Relaxed structures: F-43m GaAs(110) on Pm-3m SrZrO3(110)

3 cells of GaAs(110) on 3 of SrZrO3(110), with [1-1-2] along [1-11]; the film is strained by +3.6% and +3.6% in the plane and −1.6% along its normal. The learned potential PET-MAD placed the film on the substrate, for up to three pairs of terminations. DFT then relaxed up to 6 Å on each side of the interface, with the rest of the substrate held and the rest of the film rigid, and the same atoms of each slab alone.

The interface (36 As, 36 Ga, 63 O, 21 Sr and 21 Zr atoms), relaxed in r2SCAN+rVV10:
177
Lattice="4.1398 5.8546 0 -8.2797 5.8546 0 0 0 56" pbc="T T F"
O -6.205 4.827 6.572
O -2.065 4.827 6.572
O 2.075 4.827 6.572
O 0.002 2.68 7.281
O -4.138 8.534 7.281
O 0.002 8.535 7.281
Sr 0.002 0.119 7.429
Sr -4.138 5.974 7.429
Sr 0.002 5.974 7.429
Zr -2.068 3.133 7.484
Zr 2.072 3.133 7.484
Zr -2.068 8.988 7.484
O -6.208 7.019 8.643
O -2.068 7.019 8.643
O 2.071 7.019 8.643
O -2.071 4.005 9.244
O 2.069 4.005 9.244
O -2.071 9.86 9.244
Zr -6.21 5.888 10.321
Zr -2.07 5.888 10.321
Zr 2.07 5.888 10.321
O -4.139 5.761 10.362
O 0 5.761 10.362
O -4.139 11.615 10.362
Sr -4.14 3.079 10.527
Sr 0 3.079 10.527
Sr -4.14 8.934 10.527
O -2.07 1.464 11.837
O -6.21 4.391 11.837
O -2.07 4.391 11.837
O 2.07 4.391 11.837
O -6.21 7.318 11.837
O -2.07 7.318 11.837
Sr 0 0 13.301
O -4.14 2.927 13.301
Zr -2.07 2.927 13.301
O 0 2.927 13.301
Zr 2.07 2.927 13.301
Sr -4.14 5.855 13.301
Sr 0 5.855 13.301
O -4.14 8.782 13.301
Zr -2.07 8.782 13.301
O -2.07 1.464 14.764
O -6.21 4.391 14.764
O -2.07 4.391 14.764
O 2.07 4.391 14.764
O -6.21 7.318 14.764
O -2.07 7.318 14.764
O 0 0 16.228
Sr -4.14 2.927 16.228
Sr 0 2.927 16.228
Zr -6.21 5.855 16.228
O -4.14 5.855 16.228
Zr -2.07 5.855 16.228
O 0 5.855 16.228
Zr 2.07 5.855 16.228
Sr -4.14 8.782 16.228
O -2.07 1.464 17.692
O -6.21 4.391 17.692
O -2.07 4.391 17.692
O 2.07 4.391 17.692
O -6.21 7.318 17.692
O -2.07 7.318 17.692
Sr 0 0 19.155
O -4.14 2.927 19.155
Zr -2.07 2.927 19.155
O 0 2.927 19.155
Zr 2.07 2.927 19.155
Sr -4.14 5.855 19.155
Sr 0 5.855 19.155
O -4.14 8.782 19.155
Zr -2.07 8.782 19.155
O -2.07 1.464 20.619
O -6.21 4.391 20.619
O -2.07 4.391 20.619
O 2.07 4.391 20.619
O -6.21 7.318 20.619
O -2.07 7.318 20.619
O -0.005 0.019 21.936
Sr -4.149 8.869 21.919
Sr -4.095 3.009 21.994
Sr -0.042 3.067 21.976
O 0.021 5.805 22.023
Zr -2.04 5.82 22.109
Zr -6.238 5.852 22.072
O -4.153 5.902 22.108
Zr 2.085 5.853 22.11
O -2.146 4.037 23.204
O 2.233 4.086 23.291
O -2.189 9.938 23.268
O -6.396 6.77 23.94
O -1.934 6.805 23.915
O 2.109 6.925 23.901
O -4.191 8.382 24.44
O 0.035 3.149 24.474
O -4.161 2.991 24.588
Sr -4.07 5.676 24.741
Zr -6.226 8.621 24.817
Zr -2.066 8.667 24.78
Sr -4.166 11.318 24.888
Zr -2.004 2.94 24.958
Sr 0.14 5.704 25.103
O -1.931 4.769 25.943
O 2.133 4.317 26.171
O -2.641 9.749 26.321
Ga -0.76 1.386 27.47
As -3.088 2.42 27.645
As -4.401 6.715 27.564
Ga -2.602 4.865 27.733
As 2.75 4.734 27.89
Ga -3.531 9.059 27.859
As -0.952 5.49 29.53
As 0.511 1.647 29.593
Ga 1.097 4.048 29.625
Ga -5.665 6.148 29.597
Ga -0.238 7.89 29.644
As -2.113 9.541 29.726
As 2.584 4.603 31.538
Ga -0.884 1.172 31.561
As -2.937 2.601 31.563
Ga -2.284 5.04 31.56
As -4.284 6.572 31.579
Ga -3.641 8.998 31.58
As 0.524 1.668 33.526
Ga 1.185 4.098 33.527
As -0.856 5.571 33.526
Ga -5.714 6.05 33.527
Ga -0.194 8.001 33.527
As -2.235 9.475 33.526
Ga -0.884 1.171 35.492
As -2.925 2.644 35.492
As 2.594 4.596 35.492
Ga -2.264 5.074 35.492
As -4.305 6.547 35.492
Ga -3.644 8.977 35.492
As 0.524 1.668 37.457
Ga 1.185 4.098 37.458
As -0.856 5.571 37.457
Ga -5.714 6.05 37.458
Ga -0.194 8.001 37.458
As -2.235 9.475 37.457
Ga -0.884 1.171 39.423
As -2.925 2.644 39.423
As 2.594 4.596 39.423
Ga -2.264 5.074 39.423
As -4.305 6.547 39.423
Ga -3.644 8.977 39.423
As 0.524 1.668 41.389
Ga 1.185 4.098 41.389
As -0.856 5.571 41.389
Ga -5.714 6.05 41.389
Ga -0.194 8.001 41.389
As -2.235 9.475 41.389
Ga -0.884 1.171 43.355
As -2.925 2.644 43.354
As 2.594 4.596 43.354
Ga -2.264 5.074 43.355
As -4.305 6.547 43.354
Ga -3.644 8.977 43.355
As 0.502 1.657 45.33
Ga 1.175 4.091 45.31
As -0.878 5.56 45.33
Ga -5.724 6.042 45.31
Ga -0.205 7.994 45.31
As -2.258 9.463 45.33
As -2.905 2.642 47.287
As 2.615 4.594 47.287
As -4.285 6.545 47.287
Ga -0.871 1.166 47.357
Ga -2.251 5.069 47.357
Ga -3.631 8.972 47.357
Ga 0.81 3.953 48.796
Ga -6.09 5.905 48.796
Ga -0.57 7.856 48.796
As 0.394 1.609 49.442
As -0.986 5.512 49.442
As -2.366 9.415 49.442

The strained slab of F-43m GaAs(110) alone (36 As and 36 Ga atoms), relaxed in r2SCAN+rVV10:
72
Lattice="4.1398 5.8546 0 -8.2797 5.8546 0 0 0 35.84" pbc="T T F"
As -3.047 2.6 6.92
As 2.472 4.55 6.918
As -4.427 6.501 6.918
Ga -1.249 1.04 7.566
Ga -2.627 4.944 7.563
Ga -4.008 8.846 7.565
Ga 1.214 4.108 9.003
Ga -5.686 6.059 9.003
Ga -0.166 8.011 9.003
As 0.559 1.681 9.073
As -0.822 5.583 9.072
As -2.201 9.486 9.073
Ga -0.876 1.179 11.05
As -2.93 2.648 11.03
As 2.59 4.6 11.03
Ga -2.256 5.083 11.05
As -4.31 6.551 11.03
Ga -3.636 8.985 11.05
As 0.539 1.683 13.006
Ga 1.2 4.113 13.007
As -0.841 5.586 13.006
Ga -5.699 6.064 13.007
Ga -0.18 8.016 13.007
As -2.221 9.489 13.006
Ga -0.87 1.185 14.972
As -2.911 2.659 14.972
As 2.609 4.61 14.972
Ga -2.249 5.088 14.972
As -4.29 6.562 14.972
Ga -3.629 8.991 14.972
As 0.539 1.683 16.938
Ga 1.2 4.113 16.938
As -0.841 5.586 16.938
Ga -5.699 6.064 16.938
Ga -0.18 8.016 16.938
As -2.221 9.489 16.938
Ga -0.87 1.185 18.904
As -2.911 2.659 18.903
As 2.609 4.61 18.903
Ga -2.249 5.088 18.904
As -4.29 6.562 18.903
Ga -3.629 8.991 18.904
As 0.539 1.683 20.869
Ga 1.2 4.113 20.869
As -0.841 5.586 20.869
Ga -5.699 6.064 20.869
Ga -0.18 8.016 20.869
As -2.221 9.489 20.869
Ga -0.87 1.185 22.835
As -2.911 2.659 22.834
As 2.609 4.61 22.834
Ga -2.249 5.088 22.835
As -4.29 6.562 22.834
Ga -3.629 8.991 22.835
As 0.517 1.671 24.81
Ga 1.19 4.105 24.791
As -0.863 5.574 24.81
Ga -5.71 6.057 24.791
Ga -0.19 8.008 24.791
As -2.243 9.477 24.81
Ga -0.856 1.181 26.837
As -2.89 2.657 26.768
As 2.63 4.608 26.768
Ga -2.236 5.084 26.837
As -4.27 6.56 26.768
Ga -3.616 8.987 26.837
Ga 0.824 3.968 28.276
Ga -6.075 5.919 28.276
Ga -0.555 7.871 28.276
As 0.408 1.624 28.922
As -0.971 5.527 28.922
As -2.351 9.43 28.922
